Relaxed structures: YFeC

One point defect at a time was put into YFeC: C vacancy; Y vacancy. The perfect cell has 24 atoms. Its lattice was held, and the atoms relaxed.

YFeC (P42/mmc), spin-polarized, relaxed in r2SCAN:
{"group": "P4_2/mmc", "cell": {"a": 3.673, "c": 6.976}, "sites": [["C", "2c", 0, 0.5, 0], ["Fe", "2b", 0.5, 0.5, 0], ["Y", "2e", 0, 0, 0.25]]}

YFeC (P42/mmc), spin-polarized, relaxed in PBEsol:
{"group": "P4_2/mmc", "cell": {"a": 3.619, "c": 6.827}, "sites": [["C", "2c", 0, 0.5, 0], ["Fe", "2b", 0.5, 0.5, 0], ["Y", "2e", 0, 0, 0.25]]}

YFeC (P42/mmc), spin-polarized, relaxed in r2SCAN+rVV10:
{"group": "P4_2/mmc", "cell": {"a": 3.664, "c": 6.948}, "sites": [["C", "2c", 0, 0.5, 0], ["Fe", "2b", 0.5, 0.5, 0], ["Y", "2e", 0, 0, 0.25]]}

A neutral C vacancy in YFeC (P42/mmc), 24-atom cell, spin-polarized, relaxed in r2SCAN:
{"group": "Immm", "cell": {"a": 7.346, "b": 7.346, "c": 13.953}, "sites": [["C", "2b", 0, 0.5, 0.5], ["C", "2c", 0, 0, 0.5], ["C", "2d", 0, 0.5, 0], ["C", "8k", 0.25, 0.25, 0.25], ["Fe", "4g", 0, 0.2403, 0], ["Fe", "4h", 0, 0.2505, 0.5], ["Fe", "8l", 0, 0.2469, 0.2475], ["Y", "8m", 0.244, 0.5, 0.3717], ["Y", "8m", 0.2491, 0.5, 0.1248]]}

A neutral C vacancy in YFeC (P42/mmc), 24-atom cell, spin-polarized, relaxed in PBEsol:
{"group": "Immm", "cell": {"a": 7.239, "b": 7.239, "c": 13.654}, "sites": [["C", "2b", 0, 0.5, 0.5], ["C", "2c", 0, 0, 0.5], ["C", "2d", 0, 0.5, 0], ["C", "8k", 0.25, 0.25, 0.25], ["Fe", "4g", 0, 0.2569, 0], ["Fe", "4h", 0, 0.2499, 0.5], ["Fe", "8l", 0, 0.2504, 0.2463], ["Y", "8m", 0.2462, 0, 0.3737], ["Y", "8m", 0.2475, 0.5, 0.3744]]}

A neutral C vacancy in YFeC (P42/mmc), 24-atom cell, spin-polarized, relaxed in r2SCAN+rVV10:
{"group": "Immm", "cell": {"a": 7.329, "b": 7.329, "c": 13.895}, "sites": [["C", "2b", 0, 0.5, 0.5], ["C", "2c", 0, 0, 0.5], ["C", "2d", 0, 0.5, 0], ["C", "8k", 0.25, 0.25, 0.25], ["Fe", "4g", 0, 0.2397, 0], ["Fe", "4h", 0, 0.2504, 0.5], ["Fe", "8l", 0, 0.247, 0.2476], ["Y", "8m", 0.2443, 0.5, 0.3718], ["Y", "8m", 0.249, 0.5, 0.1249]]}

A neutral Y vacancy in YFeC (P42/mmc), 24-atom cell, spin-polarized, relaxed in r2SCAN:
23
Lattice="0 7.3457 0 -7.3457 0 0 3.6729 3.6729 6.9764" pbc="T T T"
Fe -5.525 5.436 0.004
C 0.037 5.436 0.14
C -3.688 5.52 0.098
Fe -1.808 5.59 0.384
Y -3.882 7.422 1.735
Y 0.058 3.482 1.785
Y -3.725 3.638 1.76
Fe -1.773 5.555 3.136
C -1.843 3.675 3.422
C -1.928 7.401 3.38
Fe -1.927 9.185 3.516
C 1.838 3.643 3.603
C 1.864 7.382 3.647
Fe -5.452 9.169 3.571
Fe 1.81 5.515 3.845
Y -0.08 3.611 5.248
Y -3.608 7.429 5.248
Y -0.089 7.423 5.156
Y -3.613 3.601 5.341
Fe 1.824 5.501 6.652
C -3.654 5.555 6.849
C -0.048 5.529 6.893
Fe -1.868 5.584 6.925

A neutral Y vacancy in YFeC (P42/mmc), 24-atom cell, spin-polarized, relaxed in PBEsol:
23
Lattice="0 7.239 0 -7.239 0 0 3.6195 3.6195 6.8272" pbc="T T T"
Fe -5.466 1.91 0.05
C -3.591 5.416 0.073
C 0.038 5.373 0.2
Fe -1.772 5.481 0.505
Y -3.672 3.585 1.722
Y -3.804 7.288 1.674
Y 0.031 3.452 1.771
Fe -1.776 5.485 2.939
C -1.883 7.295 3.245
C -1.84 3.665 3.372
Fe -5.346 9.03 3.394
C 1.844 7.223 3.543
Fe -1.977 9.072 3.536
C 1.824 3.622 3.551
Fe 1.834 5.431 3.931
Y -0.092 7.302 4.986
Y -0.077 3.56 5.136
Y -3.563 7.313 5.136
Y -3.574 3.545 5.286
Fe 1.794 5.471 6.341
C -3.653 5.481 6.729
C -0.015 5.461 6.721
Fe -1.804 8.899 6.736

A neutral Y vacancy in YFeC (P42/mmc), 24-atom cell, spin-polarized, relaxed in r2SCAN+rVV10:
23
Lattice="0 7.329 0 -7.329 0 0 3.6645 3.6645 6.9475" pbc="T T T"
Fe -5.51 5.423 0.007
C 0.039 5.429 0.148
C -3.678 5.508 0.098
Fe -1.803 5.588 0.389
Y -3.877 7.406 1.728
Y 0.059 3.47 1.777
Y -3.717 3.629 1.753
Fe -1.759 5.544 3.117
C -1.839 3.669 3.408
C -1.918 7.386 3.357
Fe -1.923 9.165 3.498
C 1.834 3.635 3.587
C 1.853 7.364 3.628
Fe -5.442 9.148 3.557
Fe 1.8 5.502 3.822
Y -0.091 7.408 5.135
Y -0.08 3.603 5.226
Y -3.601 7.41 5.226
Y -3.604 3.591 5.318
Fe 1.82 5.482 6.631
C -3.647 5.535 6.825
C -0.047 5.516 6.866
Fe -1.863 5.569 6.896
